Relaxed structures: amorphous Ga67Sn33 oxide

A learned potential made each cell by melting and quenching, and DFT then relaxed it at 0 K.

A cell of the glass, with its volume free (24 Ga, 60 O and 12 Sn atoms), relaxed in r2SCAN+rVV10:
96
Lattice="10.5206 0 0 0 10.5206 0 0 0 10.5206" pbc="T T T"
Ga 0.774 7.987 0.033
O 1.245 1.766 0.062
Ga 8.436 7.519 0.178
O 9.754 9.119 0.18
Ga 10.205 0.374 0.496
O 4.328 2.149 0.455
Sn 2.964 0.571 0.722
Ga 5.064 8.071 0.812
O 2.792 4.454 0.923
Ga 1.257 3.433 1.053
O 10.257 4.514 1.283
O 6.687 7.376 1.282
O 4.279 9.678 1.447
O 1.292 10.276 1.552
O 9.394 1.429 1.71
O 5.993 4.24 1.652
Ga 2.586 6.257 1.657
O 1.257 7.68 1.85
O 4.268 6.871 2.041
O 9.057 7.071 2.018
Ga 4.763 2.834 2.188
O 7.468 9.686 2.198
O 5.793 1.325 2.628
Sn 7.761 1.04 2.69
O 3.273 1.367 2.693
Ga 5.378 5.593 2.83
O 0.949 2.927 2.854
Ga 9.73 3.676 2.97
Ga 0.05 6.558 3.02
Sn 7.588 7.945 3.074
Ga 1.272 9.278 3.149
O 1.739 5.63 3.22
Ga 4.544 10.398 3.184
O 8.01 3.035 3.254
O 4.207 4.226 3.4
Ga 1.849 1.702 3.885
O 6.54 6.421 3.985
O 2.949 9.449 3.953
O 9.732 5.223 4.055
O 0.171 8.124 4.088
O 0.655 0.398 4.405
O 8.175 0.539 4.643
O 5.454 9.763 4.635
Sn 2.721 4.801 4.779
O 8.172 8.132 4.99
O 6.005 2.298 5.103
O 2.772 2.657 5.148
Ga 7.668 3.105 5.096
O 3.588 6.713 5.092
O 9.748 2.879 5.241
Ga 3.13 8.478 5.525
Sn 9.828 0.98 5.842
Ga 7.517 6.527 5.765
Ga 10.023 8.18 5.81
Sn 6.446 0.412 5.876
Ga 4.416 2.698 6.044
O 7.816 4.686 5.953
O 4.343 4.495 6.121
Sn 9.92 4.752 6.157
O 1.338 4.854 6.194
O 1.459 8.613 6.391
O 9.389 6.646 6.644
Ga 4.476 6.237 6.687
O 8.016 1.685 6.818
O 9.737 9.745 6.904
O 4.843 1.195 7.05
O 6.2 6.76 7.078
O 4.136 8.532 7.123
O 6.951 9.661 7.285
O 0.946 1.201 7.388
Ga 0.99 9.865 7.668
O 3.061 6.273 7.896
O 9.391 3.877 8.033
Ga 5.968 8.305 8.121
O 3.346 3.132 8.475
Ga 1.716 2.235 8.745
Sn 8.056 2.379 8.709
O 6.174 3.316 8.675
Ga 3.123 7.974 8.717
Ga 8.009 10.058 8.857
Sn 4.877 1.72 9.023
O 3.197 0.564 9.239
O 1.61 9.019 9.172
O 9.337 0.8 9.253
O 6.715 0.877 9.404
O 1.096 4.046 9.433
Sn 3.006 4.97 9.425
O 7.471 8.426 9.364
O 4.744 8.401 9.559
Sn 9.668 4.832 9.836
O 4.863 5.581 9.799
O 7.879 5.853 9.885
O 10.134 6.752 9.861
Sn 6.457 4.584 10.272
O 2.425 6.836 10.308
O 8.225 3.374 10.42

A cell of the glass, with its volume free (26 Ga, 65 O and 13 Sn atoms), relaxed in r2SCAN+rVV10:
104
Lattice="10.7396 0 0 0 10.7396 0 0 0 10.7396" pbc="T T T"
O 4.04 5.215 0.122
O 6.928 4.47 0.215
O 9.527 3.604 0.34
O 2.795 1.391 0.398
O 7.668 1.56 0.404
O 7.817 9.262 0.378
Sn 0.313 10.455 0.537
O 1.49 3.79 0.773
Ga 0.77 7.163 0.794
Ga 6.745 10.693 0.79
O 5.269 7.305 0.919
O 2.624 7.397 0.878
Ga 5.639 5.455 1.032
O 5.014 2.994 1.097
O 10.438 8.64 1.343
O 3.877 9.955 1.524
Ga 8.948 2.358 1.556
O 9.682 0.616 1.85
O 0.374 5.881 2.103
Ga 8.569 8.954 2.069
Ga 3.09 0.901 2.264
Sn 3.934 8.113 2.264
O 1.386 10.737 2.314
O 7.059 10.184 2.52
Ga 1.102 3.978 2.568
O 8.213 7.256 2.662
Ga 5.62 3.005 2.841
O 5.965 5.06 2.782
O 10.159 3.249 2.868
O 7.508 2.413 3.041
O 2.273 2.459 3.106
O 4.763 1.222 3.205
Ga 9.716 6.287 3.175
Ga 10.736 0.226 3.562
Ga 7.915 0.489 3.742
O 5.37 7.865 3.787
O 9.262 9.611 3.762
O 8.483 5.145 3.929
O 2.727 7.916 3.892
Sn 6.848 6.434 3.989
O 1.875 4.72 4.201
O 4.682 3.541 4.357
O 9.442 1.303 4.538
Sn 8.932 3.275 4.467
Ga 2.883 3.173 4.732
O 10.604 6.95 4.774
Ga 5.073 0.712 4.957
Sn 1.889 6.535 5.121
O 0.672 10.073 5.082
O 6.84 0.219 5.19
O 3.825 10.118 5.223
Ga 4.295 8.276 5.352
O 8.056 7.479 5.511
Sn 9.666 8.895 5.629
O 6.249 5.531 5.733
O 3.743 6.533 5.838
O 7.49 3.019 5.932
Ga 5.679 3.69 5.925
O 9.932 4.123 6
O 2.482 1.878 6.056
O 5.219 1.855 6.414
Sn 2.202 10.572 6.386
Ga 10.012 5.987 6.521
O 5.586 8.432 6.686
Ga 7.563 0.806 6.822
O 3.965 4.025 6.824
O 1.123 5.723 6.842
O 2.27 8.546 6.864
O 8.855 10.134 6.917
Sn 6.927 6.871 7.159
O 10.233 7.797 7.242
Ga 8.785 3.542 7.388
Ga 4.103 5.741 7.48
O 9.057 1.738 7.604
Ga 3.756 2.229 7.57
O 8.499 5.648 7.673
O 0.787 10.48 7.756
O 3.377 0.456 8.159
O 6.559 0.341 8.275
Ga 5.861 9.406 8.272
Ga 9.916 0.324 8.352
O 5.586 6.127 8.465
O 7.358 8.272 8.527
Sn 0.996 8.539 8.465
Ga 1.321 5.318 8.662
O 2.913 6.388 8.723
O 7.497 3.519 8.755
O 10.302 4.319 8.808
O 1.987 3.556 9.064
O 4.577 2.862 9.177
O 4.481 8.823 9.438
O 10.004 9.492 9.522
O 0.643 6.885 9.661
Ga 8.616 8.273 9.813
Sn 8.557 4.931 9.864
O 10.709 1.249 9.967
Sn 6.3 2.568 10.114
Ga 0.337 3.075 10.091
Sn 3.601 10.525 10.131
Ga 3.966 7.039 10.158
O 1.799 9.558 10.154
O 5.402 0.608 10.527
O 8.898 6.678 10.617
Sn 3.294 3.367 10.69

A cell of the glass, with its volume free (26 Ga, 65 O and 13 Sn atoms), relaxed in r2SCAN+rVV10:
104
Lattice="10.7884 0 0 0 10.7884 0 0 0 10.7884" pbc="T T T"
O 7.926 4.424 0.089
O 5.115 10.61 0.319
O 0.143 4.308 0.364
Ga 6.939 6.012 0.369
O 2.338 6.277 0.605
Sn 3.475 4.682 0.676
O 1.413 9.752 0.746
Ga 3.335 9.955 0.861
O 8.533 6.937 0.995
Ga 4.788 1.548 1.091
Ga 10.197 5.983 1.138
O 9.152 9.634 1.288
Sn 7.859 0.498 1.353
O 0.808 1.62 1.376
O 8.916 2.163 1.356
O 6.415 1.981 1.782
Ga 10.487 3.107 1.763
Ga 7.716 3.606 1.862
O 6.459 5.018 1.89
O 3.363 0.743 2.002
O 3.747 8.608 2.063
Ga 8.105 8.327 2.185
O 2.593 3.52 2.269
O 0.495 7.022 2.314
Ga 2.462 7.147 2.262
O 9.456 4.679 2.418
O 6.879 9.969 2.502
O 3.774 5.737 2.616
O 6.392 7.568 2.616
Sn 1.843 1.694 3.08
Sn 5.672 5.864 3.485
Sn 5.273 9.033 3.498
O 0.17 2.885 3.622
O 5.1 3.899 3.739
O 7.941 3.229 3.764
O 9.075 8.004 3.76
Ga 3.27 4.112 3.912
Ga 0.07 7.33 4.098
O 2.094 7.635 4.123
O 1.174 0.126 4.27
Ga 9.58 4.183 4.322
O 3.852 10.168 4.444
O 8.727 0.343 4.473
Ga 6.358 2.812 4.508
O 3.037 2.263 4.626
O 4.754 7.323 4.603
Ga 2.142 9.366 4.843
O 10.653 5.719 4.938
O 7.178 5.983 4.869
Ga 7.883 7.668 5.111
Ga 10.319 10.614 5.127
O 5.806 1.139 5.217
O 6.673 9.114 5.159
O 2.817 5.124 5.367
O 0.249 8.853 5.438
Ga 3.946 0.921 5.52
Ga 3.308 6.928 5.684
Sn 7.422 0.047 5.942
O 6.093 3.689 6.081
O 8.967 4.397 6.187
O 2.843 8.61 6.414
Ga 7.229 5.067 6.577
O 8.922 7.628 6.67
Ga 10.494 5.408 6.829
O 9.784 10.571 6.95
O 3.212 0.518 7.19
O 0.994 4.008 7.204
Ga 2.8 4.586 7.238
O 7.678 1.592 7.25
O 3.824 6.178 7.387
Ga 10.64 8.522 7.364
O 6.475 6.682 7.458
Ga 6.089 2.703 7.638
O 4 3.218 7.591
O 0.748 6.833 7.62
O 7.274 9.931 7.845
Sn 2.94 9.479 8.22
O 6.901 4.214 8.343
Sn 7.726 7.992 8.283
O 4.949 9.117 8.519
Sn 8.974 0.647 8.611
O 1.001 9.373 8.579
O 5.396 1.351 8.719
O 9.784 5.162 8.68
Sn 3.447 1.851 8.883
Sn 4.88 6.963 8.917
O 9.575 2.539 9.047
O 9.377 8.749 8.975
Sn 0.474 3.793 9.193
Ga 8.446 3.993 9.222
O 2.271 4.86 9.306
O 1.526 2.114 9.377
O 3.068 7.814 9.446
Ga 5.946 10.477 9.383
Ga 1.608 6.661 9.49
O 2.923 0.087 9.851
O 6.651 7.529 9.95
O 10.284 0.193 10.067
O 7.58 0.332 10.125
O 5.032 5.625 10.455
O 0.083 7.1 10.463
Ga 1.175 0.712 10.611
Sn 10.507 9.035 10.634
O 4.025 2.826 10.727

A cell of the glass, with its volume free (24 Ga, 60 O and 12 Sn atoms), relaxed in r2SCAN+rVV10:
96
Lattice="10.5804 0 0 0 10.5804 0 0 0 10.5804" pbc="T T T"
O 8.152 1.19 0.114
Ga 7.128 7.368 0.115
O 1.789 3.692 0.315
Sn 1.478 9.199 0.411
Ga 4.593 9.335 0.441
O 0.258 0.206 0.463
O 5.61 0.34 0.489
O 4.587 3.584 0.507
Ga 4.286 1.654 0.613
O 9.618 5.153 0.693
O 5.966 6.146 0.89
Ga 7.91 2.793 1.002
O 7.752 8.86 1.065
O 2.994 10.406 1.205
Ga 0.202 3.974 1.279
O 9.683 2.541 1.583
Sn 3.106 4.152 1.865
O 3.036 6.25 1.906
Ga 10.15 0.803 2.047
O 5.074 8.627 2.084
O 3.491 2.15 2.23
O 1.083 8.519 2.193
Sn 5.003 6.722 2.638
O 7.047 2.831 2.662
O 1.238 3.988 2.796
Ga 2.694 0.573 2.88
Sn 7.126 9.253 2.915
O 8.758 0.168 2.988
Ga 1.955 7.256 3.116
O 0.967 1.143 3.237
O 4.656 4.797 3.159
O 6.194 0.366 3.301
O 6.773 7.242 3.518
Ga 5.836 3.589 3.822
Ga 7.827 1.516 3.865
O 9.225 2.875 4.299
O 1.143 6.181 4.349
Sn 0.718 2.836 4.434
O 3.58 7.277 4.376
O 3.49 10.469 4.356
O 4.701 2.46 4.665
O 7.939 9.117 4.842
Ga 5.195 0.675 4.868
O 2.381 3.828 4.99
O 1.325 8.839 5.099
O 6.844 4.331 5.207
O 9.134 6.367 5.343
Ga 7.533 7.385 5.316
Ga 2.738 5.668 5.426
O 6.976 1.36 5.548
Sn 8.803 4.39 5.644
Ga 0.32 7.208 5.711
Sn 3.469 8.942 5.743
O 1.144 1.507 5.936
O 5.392 9.699 5.937
Ga 3.58 3.04 6.115
O 0.04 3.885 6.185
O 6.116 6.744 6.252
O 4.159 4.803 6.378
O 9.324 0.515 6.539
Sn 0.492 10.179 6.45
Sn 7.507 10.273 6.583
O 1.818 6.631 6.774
O 4.062 1.442 6.893
O 10.202 8.383 6.996
Sn 6.044 4.923 7.085
O 2.392 9.878 7.251
O 7.569 8.446 7.435
Ga 0.324 2.528 7.47
O 8.082 4.644 7.512
O 4.051 7.905 7.453
O 2.142 2.995 7.928
Ga 5.862 7.784 7.938
Ga 2.578 1.024 8.103
O 6.65 0.481 8.312
Ga 5.3 1.677 8.292
O 0.698 0.732 8.386
O 5.518 3.48 8.404
Sn 2.452 7.332 8.578
O 0.32 5.264 8.659
Ga 9.397 8.216 8.65
O 5.913 6.05 8.78
O 9.77 2.747 8.956
Ga 1.864 4.395 9.161
O 8.884 9.872 9.244
O 3.146 5.666 9.342
O 3.835 1.226 9.442
Sn 9.095 4.816 9.358
O 0.712 8.146 9.43
O 8.487 6.849 9.521
Ga 9.744 0.935 9.608
O 6.004 8.641 9.733
Ga 5.646 4.73 10.091
O 3.176 8.538 10.099
Ga 7.174 10.293 10.07
O 7.403 4.016 10.312

A cell of the glass, with its volume free (24 Ga, 60 O and 12 Sn atoms), relaxed in r2SCAN+rVV10:
96
Lattice="10.4897 0 0 0 10.4897 0 0 0 10.4897" pbc="T T T"
O 8.656 9.368 0.001
Sn 5.267 5.909 0.436
Ga 1.399 10.197 0.496
O 6.554 7.601 0.588
Ga 4.672 8.877 0.821
O 9.291 3.486 0.948
O 6.991 4.82 0.933
Sn 7.225 2.77 0.96
Sn 3.674 3.146 1.02
O 10.425 0.991 1.051
O 9.626 6.664 1.207
O 3.083 9.869 1.309
O 1.729 2.88 1.445
O 0.241 8.995 1.531
O 7.61 0.913 1.696
Ga 9.027 10.166 1.688
O 5.288 2.096 1.777
O 2.054 6.68 1.974
O 4.409 4.645 2.124
Sn 8.722 5.097 2.148
O 4.813 7.158 2.157
O 5.437 9.542 2.512
Ga 0.41 7.165 2.567
Ga 0.589 1.708 2.674
Ga 6.092 0.757 2.813
O 7.607 3.387 2.95
O 8.317 8.786 2.932
Sn 6.574 7.839 3.017
Ga 3.068 9.795 3.145
Sn 3.427 6.103 3.212
O 10.256 5.503 3.428
O 9.569 0.505 3.544
O 1.807 0.629 3.478
O 7.348 6.009 3.462
O 10.36 2.866 3.862
Ga 8.585 2.164 4.121
O 0.51 8.301 4.113
O 3.222 8.219 4.151
Ga 9.458 9.307 4.338
O 7.034 1.038 4.377
O 4.034 0.237 4.515
O 2.51 3.314 4.498
Ga 0.688 4.369 4.701
Sn 6.546 4.481 4.678
O 4.724 5.485 4.658
O 2.131 5.747 4.838
Ga 2.663 1.502 4.911
O 6.136 8.115 4.97
O 5.249 2.903 5.098
O 8.339 3.745 5.232
Ga 4.532 9.04 5.448
Ga 3.788 4.127 5.583
Sn 1.743 7.554 5.637
Ga 6.198 1.43 6.02
O 8.76 9.07 6.003
O 10.454 6.95 6.385
O 1.866 1.627 6.507
O 0.261 4.238 6.51
O 5.651 10.124 6.464
Ga 7.012 8.862 6.624
O 6.243 4.688 6.709
O 3.611 7.907 6.65
O 8.031 1.803 6.77
O 1.325 9.127 6.878
Ga 9.078 3.451 6.96
O 3.567 4.141 7.421
Ga 9.993 8.57 7.372
O 5.345 1.87 7.607
Sn 1.495 0.423 7.938
Ga 10.459 5.735 7.866
Ga 7.074 5.769 7.938
O 8.711 4.962 8.019
O 6.812 7.567 8.013
O 1.939 6.492 8.07
Ga 5.182 3.585 8.246
O 7.419 9.889 8.221
O 10.068 10.325 8.173
O 3.377 10.184 8.434
Sn 8.449 0.994 8.561
O 9.826 2.436 8.6
Sn 2.924 8.184 8.562
Ga 2.566 4.916 8.769
O 9.692 7.349 8.778
Ga 4.844 0.764 9.015
O 5.841 5.071 9.159
O 0.857 4.507 9.304
O 7.136 2.097 9.61
O 4.304 2.432 9.749
Ga 7.055 8.751 9.652
O 1.332 8.857 9.674
O 1.644 1.27 9.751
O 4.125 7.562 10.034
O 5.594 9.972 10.112
Sn 0.352 2.834 10.297
O 3.518 4.859 10.325
Ga 10.039 8.04 10.439
